Relaxed crystal structures

Be2SiO4 (R-3), relaxed in r2SCAN:
{"group": "R-3", "cell": {"a": 12.476, "c": 8.25}, "sites": [["Si", "18f", 0.1957, 0.9841, 0.7499], ["Be", "18f", 0.1944, 0.9844, 0.4155], ["Be", "18f", 0.1943, 0.9826, 0.0845], ["O", "18f", 0.2097, 0.1215, 0.7503], ["O", "18f", 0.3337, 0.0003, 0.7499], ["O", "18f", 0.1222, 0.9124, 0.915], ["O", "18f", 0.1222, 0.9134, 0.5849]]}

Be2SiO4 (I-4), relaxed in r2SCAN:
{"group": "I-4", "cell": {"a": 3.94, "c": 7.698}, "sites": [["Si", "2a", 0, 0, 0], ["Be", "2b", 0, 0, 0.5], ["Be", "2c", 0, 0.5, 0.25], ["O", "8g", 0.2225, 0.2706, 0.1153]]}
